Relaxed surfaces of Cs2AuAg (Fm-3m)

Miller indices refer to the conventional cell with roughly a = 8.8 Å. A slab's termination, or an adsorbate's site, needn't be the most stable one. Unless it was free, the lattice is the bulk crystal's, which may come from another functional.

A (110) slab (5 Ag, 5 Au and 10 Cs atoms), relaxed in r2SCAN:
20
Lattice="6.149 0 0 0 8.696 0 0 0 28.678" pbc="T T F"
Cs 3.075 2.133 8.167
Ag 0 4.348 8.19
Cs 3.075 6.563 8.167
Au 0 0 8.452
Ag 3.075 0 11.216
Au 3.075 4.348 11.192
Cs 0 2.198 11.293
Cs 0 6.498 11.293
Au 0 0 14.339
Cs 3.075 2.169 14.339
Ag 0 4.348 14.339
Cs 3.075 6.527 14.339
Cs 0 2.198 17.385
Cs 0 6.498 17.385
Ag 3.075 0 17.462
Au 3.075 4.348 17.486
Au 0 0 20.226
Cs 3.075 2.133 20.511
Ag 0 4.348 20.488
Cs 3.075 6.563 20.511

A (321) slab (9 Ag, 9 Au and 18 Cs atoms), relaxed in r2SCAN with the first 12 atoms held:
36
Lattice="10.6504 0 0 3.5501 13.2834 0 0 0 25.6764" pbc="T T F"
Cs 1.775 2.372 11.676
Au 10.65 5.693 11.676
Cs 8.875 9.014 11.676
Ag 7.1 12.335 11.676
Ag 8.875 1.898 12.838
Cs 7.1 5.218 12.838
Au 5.325 8.539 12.838
Cs 3.55 11.86 12.838
Cs 5.325 1.423 14
Ag 3.55 4.744 14
Cs 12.425 8.065 14
Au 10.65 11.386 14
Cs 10.35 7.632 8.046
Cs 3.363 0.854 8.201
Ag 1.46 4.195 8.174
Au 8.499 10.878 8.616
Ag 7.078 6.671 9.336
Cs 8.817 3.309 9.362
Cs 5.223 10.006 9.36
Au 0.085 0.068 9.548
Cs 3.622 5.969 10.509
Ag 12.471 9.297 10.521
Cs 10.787 12.687 10.536
Au 5.409 2.642 10.613
Au 1.691 1.153 15.063
Cs 10.514 4.391 15.141
Ag 8.829 7.781 15.155
Cs 7.028 11.11 15.168
Au 7.015 3.728 16.128
Cs 8.934 0.486 16.314
Cs 5.428 7.073 16.316
Ag 3.573 10.407 16.341
Au 2.152 6.2 17.06
Cs 3.737 2.941 17.475
Ag 9.19 12.883 17.502
Cs 10.951 9.447 17.631

A (211) slab (7 Ag, 7 Au and 14 Cs atoms), relaxed in r2SCAN:
28
Lattice="6.149 0 0 0 15.0619 0 0 0 27.0304" pbc="T T F"
Cs 3.075 3.117 8.129
Cs 3.075 10.773 8.077
Ag 3.075 6.974 8.24
Au 3.075 14.381 8.815
Cs 0 6.422 9.959
Cs 0 13.935 10.04
Ag 0 2.664 10.072
Au 0 10.203 10.051
Ag 3.075 12.601 11.278
Au 3.075 4.979 11.491
Cs 3.075 8.791 11.791
Cs 3.075 1.312 11.936
Au 0 0 13.515
Ag 0 7.531 13.515
Cs 0 11.297 13.477
Cs 0 3.765 13.553
Cs 3.075 13.75 15.095
Cs 3.075 6.271 15.24
Au 3.075 10.083 15.539
Ag 3.075 2.461 15.753
Cs 0 1.127 16.99
Au 0 4.859 16.979
Ag 0 12.398 16.959
Cs 0 8.64 17.071
Au 3.075 0.681 18.215
Ag 3.075 8.088 18.79
Cs 3.075 11.945 18.902
Cs 3.075 4.289 18.953

A (331) slab (14 Ag, 14 Au and 28 Cs atoms), relaxed in r2SCAN:
56
Lattice="12.298 0 0 3.0745 13.4015 0 0 0 30.345" pbc="T T F"
Ag 6.15 4.197 8.09
Cs 3.208 2.302 8.692
Cs 9.086 2.308 8.698
Au 12.301 0.325 9.347
Au 6.14 0.132 9.502
Cs 6.158 11.358 9.596
Cs 12.291 11.402 9.601
Ag 3.049 9.216 10.181
Ag 9.252 9.219 10.184
Cs 6.157 6.928 10.472
Cs 12.294 6.998 10.614
Au 2.958 4.846 11.36
Au 9.342 4.838 11.367
Cs 6.145 2.906 11.738
Cs 12.303 2.771 11.907
Ag 3.128 0.737 12.074
Ag 9.173 0.756 12.091
Cs 3.075 11.99 12.662
Cs 9.225 11.95 12.722
Au 6.131 9.839 13.035
Au 12.318 9.825 13.038
Cs 3.095 7.772 13.662
Cs 9.203 7.782 13.665
Ag 6.152 5.681 14.14
Ag 12.295 5.707 14.102
Cs 3.072 3.543 14.773
Cs 9.226 3.545 14.773
Au 6.151 1.449 15.109
Au 12.296 1.372 15.237
Cs 6.152 12.68 15.572
Cs 12.295 12.678 15.572
Ag 3.071 10.542 16.205
Ag 9.226 10.516 16.243
Cs 12.319 8.441 16.68
Cs 6.128 8.451 16.683
Au 3.093 6.384 17.31
Au 9.203 6.398 17.307
Cs 12.296 4.273 17.623
Cs 6.148 4.233 17.683
Ag 3.021 2.085 18.271
Ag 9.274 2.065 18.254
Cs 6.144 0.051 18.438
Cs 3.079 13.317 18.607
Au 6.266 11.377 18.985
Au 12.18 11.385 18.978
Cs 9.228 9.224 19.731
Cs 3.067 9.295 19.873
Ag 6.174 7.007 20.164
Ag 12.27 7.004 20.161
Cs 9.23 4.821 20.745
Cs 3.065 4.865 20.749
Au 12.307 2.69 20.843
Au 6.146 2.496 20.998
Cs 9.361 0.514 21.647
Cs 2.941 0.519 21.653
Ag 3.074 12.026 22.255
